Relaxed surfaces of RuAs (P63/mmc)

Miller indices refer to the conventional cell with roughly a = 3.5 Å, c = 5.6 Å. A slab's termination, or an adsorbate's site, needn't be the most stable one. Unless it was free, the lattice is the bulk crystal's, which may come from another functional.

A (10-12) slab (14 As and 14 Ru atoms), relaxed in r2SCAN with the first 10 atoms held:
28
Lattice="3.6283 0 0 0 8.3927 0 0 0 27.6101" pbc="T T F"
Ru 1.814 1.334 11.722
Ru 0 5.53 11.722
As 1.814 7.236 12.07
As 0 1.471 13.458
Ru 1.814 3.177 13.805
Ru 0 7.374 13.805
As 0 4.883 14.152
As 1.814 7.511 15.541
Ru 0 0.824 15.888
Ru 1.814 5.021 15.888
As 1.814 8.235 7.082
Ru 0 1.524 7.721
As 1.814 3.4 7.678
Ru 1.814 5.851 7.982
Ru 0 3.966 9.372
As 0 6.458 9.408
Ru 1.814 8.268 9.452
As 0 1.527 10.064
As 1.814 3.784 11.196
As 1.814 2.57 16.414
As 0 4.828 17.546
Ru 0 2.388 18.238
Ru 1.814 6.479 18.158
As 0 8.289 18.202
Ru 1.814 0.503 19.628
As 1.814 2.955 19.932
Ru 0 4.83 19.889
As 1.814 6.512 20.528

A (10-11) slab (24 As and 24 Ru atoms), relaxed in r2SCAN with the first 22 atoms held:
48
Lattice="6.6413 0 0 -1.9823 6.9807 0 0 0 30.8354" pbc="T T F"
As 4.833 3.258 11.542
As 3.842 6.749 11.542
Ru 2.677 2.646 12.682
Ru 1.686 6.136 12.682
As 0.521 2.034 13.822
As -0.47 5.524 13.822
Ru 5.006 3.308 14.05
Ru 4.015 6.798 14.05
As 3.842 1.091 14.278
As 2.85 4.581 14.278
Ru 1.686 0.479 15.418
Ru 0.695 3.969 15.418
As 5.18 3.357 16.558
As 4.189 6.847 16.558
Ru 4.015 1.14 16.786
Ru 3.024 4.631 16.786
As 1.859 2.414 17.014
As 0.868 5.904 17.014
Ru -0.297 1.802 18.154
Ru -1.288 5.292 18.154
As 4.189 1.189 19.294
As 3.198 4.68 19.294
As 3.258 2.77 8.152
As 1.931 6.207 8.232
As -0.807 5.371 8.347
As -0.302 2.018 8.415
Ru 1.98 0.743 8.835
Ru 1.089 3.918 8.763
Ru 4.086 6.77 9.134
Ru 3.469 4.382 9.964
Ru 4.303 1.532 10.052
Ru -0.745 5.404 10.799
Ru 0.255 1.958 10.863
As 1.408 4.172 11.122
As 2.346 0.644 11.166
As 0.972 0.275 19.713
As 0.034 3.803 19.67
Ru 2.125 2.49 19.973
Ru 1.142 6.025 20.036
Ru 4.718 2.916 20.783
Ru 5.552 0.066 20.872
Ru 2.953 4.658 21.702
Ru 0.4 3.705 22
Ru 1.291 0.53 22.073
As 2.682 2.43 22.421
As 1.205 6.058 22.488
As 5.108 5.221 22.604
As 5.763 1.677 22.683

A (11-20) slab (14 As and 14 Ru atoms), relaxed in r2SCAN with the first 12 atoms held:
28
Lattice="5.5626 0 0 0 6.2845 0 0 0 25.305" pbc="T T F"
Ru 0 0 10.838
Ru 2.781 0 10.838
As 4.172 2.095 10.838
As 1.391 4.19 10.838
As 1.391 1.047 12.653
Ru 0 3.142 12.653
Ru 2.781 3.142 12.653
As 4.172 5.237 12.653
Ru 0 0 14.467
Ru 2.781 0 14.467
As 4.172 2.095 14.467
As 1.391 4.19 14.467
As 4.172 1.704 6.953
As 1.391 4.581 6.953
Ru 0 0 7.961
Ru 2.781 0 7.961
Ru 0 3.142 8.395
Ru 2.781 3.142 8.395
As 1.391 1.362 9.262
As 4.172 4.922 9.262
As 1.391 1.362 16.043
As 4.172 4.922 16.043
Ru 0 3.142 16.91
Ru 2.781 3.142 16.91
Ru 0 0 17.344
Ru 2.781 0 17.344
As 4.172 1.704 18.352
As 1.391 4.581 18.352

A (20-23) slab (36 As and 36 Ru atoms), relaxed in r2SCAN with the first 26 atoms held:
72
Lattice="7.2567 0 0 1.8142 14.5819 0 0 0 25.2081" pbc="T T F"
Ru 3.628 4.244 10.806
Ru 7.257 4.244 10.806
As 1.814 12.934 11.305
As 5.443 12.934 11.305
Ru 1.814 0.091 11.405
Ru 5.443 0.091 11.405
As 3.628 1.829 11.505
As 7.257 1.829 11.505
Ru 1.814 10.519 12.005
Ru 5.443 10.519 12.005
As 1.814 4.628 12.504
As 5.443 4.628 12.504
Ru 3.628 6.366 12.604
Ru 7.257 6.366 12.604
As 1.814 8.104 12.704
As 5.443 8.104 12.704
Ru 1.814 2.213 13.203
Ru 5.443 2.213 13.203
As 3.628 10.903 13.703
As 7.257 10.903 13.703
Ru 1.814 12.641 13.803
Ru 5.443 12.641 13.803
As 3.628 14.379 13.903
As 7.257 14.379 13.903
Ru 3.628 8.488 14.402
Ru 7.257 8.488 14.402
As 5.503 8.254 7.561
As 1.852 7.942 7.682
As 5.531 11.284 7.836
As 1.938 11.617 7.801
Ru 3.451 9.75 8.101
Ru 7.563 9.856 8.125
As 5.315 0.054 8.736
Ru 5.488 6.07 8.706
As 1.903 0.688 8.833
As 5.496 3.72 8.784
As 1.821 3.455 8.892
Ru 1.829 5.849 8.869
Ru 2.067 13.646 8.982
Ru 7.045 1.91 9.186
Ru 3.9 1.962 9.173
Ru 4.079 12.157 9.591
Ru 7.021 12.332 9.67
Ru 5.446 8.516 9.989
As 3.689 6.597 10.13
As 7.247 6.617 10.148
Ru 1.826 8.322 10.208
As 3.591 10.017 10.438
As 7.304 10.009 10.434
As 3.665 2.715 14.77
As 7.21 2.723 14.774
Ru 5.431 4.41 15
As 3.568 6.135 15.078
As 7.267 6.115 15.061
Ru 1.811 4.216 15.219
Ru 0.236 0.4 15.538
Ru 3.178 0.575 15.617
Ru 3.356 10.77 16.035
Ru 7.468 10.822 16.022
Ru 7.004 13.668 16.226
Ru 5.428 6.882 16.339
As 5.436 9.277 16.316
As 1.761 9.012 16.424
As 5.353 12.044 16.375
Ru 1.769 6.662 16.502
As 1.942 12.678 16.472
Ru 6.95 2.875 17.083
Ru 3.805 2.982 17.107
As 5.319 1.115 17.407
As 1.725 1.448 17.372
As 5.405 4.79 17.526
As 1.754 4.478 17.647

A (20-21) slab (28 As and 28 Ru atoms), relaxed in r2SCAN with the first 18 atoms held:
56
Lattice="7.2567 0 0 1.8142 11.5604 0 0 0 25.0038" pbc="T T F"
Ru 1.814 1.822 10.99
Ru 5.443 1.822 10.99
As 3.628 0.199 11.62
As 7.257 0.199 11.62
Ru 1.814 4.499 11.746
Ru 5.443 4.499 11.746
As 3.628 8.799 11.872
As 7.257 8.799 11.872
Ru 1.814 7.176 12.502
Ru 5.443 7.176 12.502
As 3.628 5.553 13.132
As 7.257 5.553 13.132
Ru 1.814 9.852 13.258
Ru 5.443 9.852 13.258
As 1.814 2.591 13.384
As 5.443 2.591 13.384
Ru 3.628 0.968 14.014
Ru 7.257 0.968 14.014
As 1.768 3.854 7.478
As 5.474 4.429 7.617
Ru 1.869 11.234 8.021
Ru 3.769 2.531 8.32
Ru 6.99 2.545 8.407
As 5.335 0.776 8.49
As 1.828 1.07 8.554
As 5.439 9.608 8.757
Ru 3.306 5.194 8.859
Ru 7.597 5.218 8.892
As 1.827 9.076 8.886
Ru 3.943 7.976 9.68
Ru 6.958 7.981 9.665
As 5.443 6.052 9.849
As 1.835 6.634 10.154
Ru 3.583 10.717 10.271
Ru 7.356 10.686 10.288
As 3.624 3.464 10.472
As 7.264 3.472 10.51
As 3.633 10.887 14.532
As 7.249 10.879 14.494
Ru 3.674 3.635 14.732
Ru 7.157 3.666 14.716
As 5.422 7.717 14.85
As 1.814 8.299 15.155
Ru 3.314 6.375 15.324
Ru 7.555 6.37 15.339
As 5.43 5.275 16.118
Ru 6.916 9.133 16.112
Ru 3.951 9.157 16.145
As 1.818 4.743 16.247
As 3.614 1.721 16.45
As 7.364 2.015 16.514
Ru 5.709 0.246 16.597
Ru 1.674 0.26 16.683
Ru 5.388 3.117 16.983
As 1.782 9.922 17.386
As 5.488 10.497 17.526
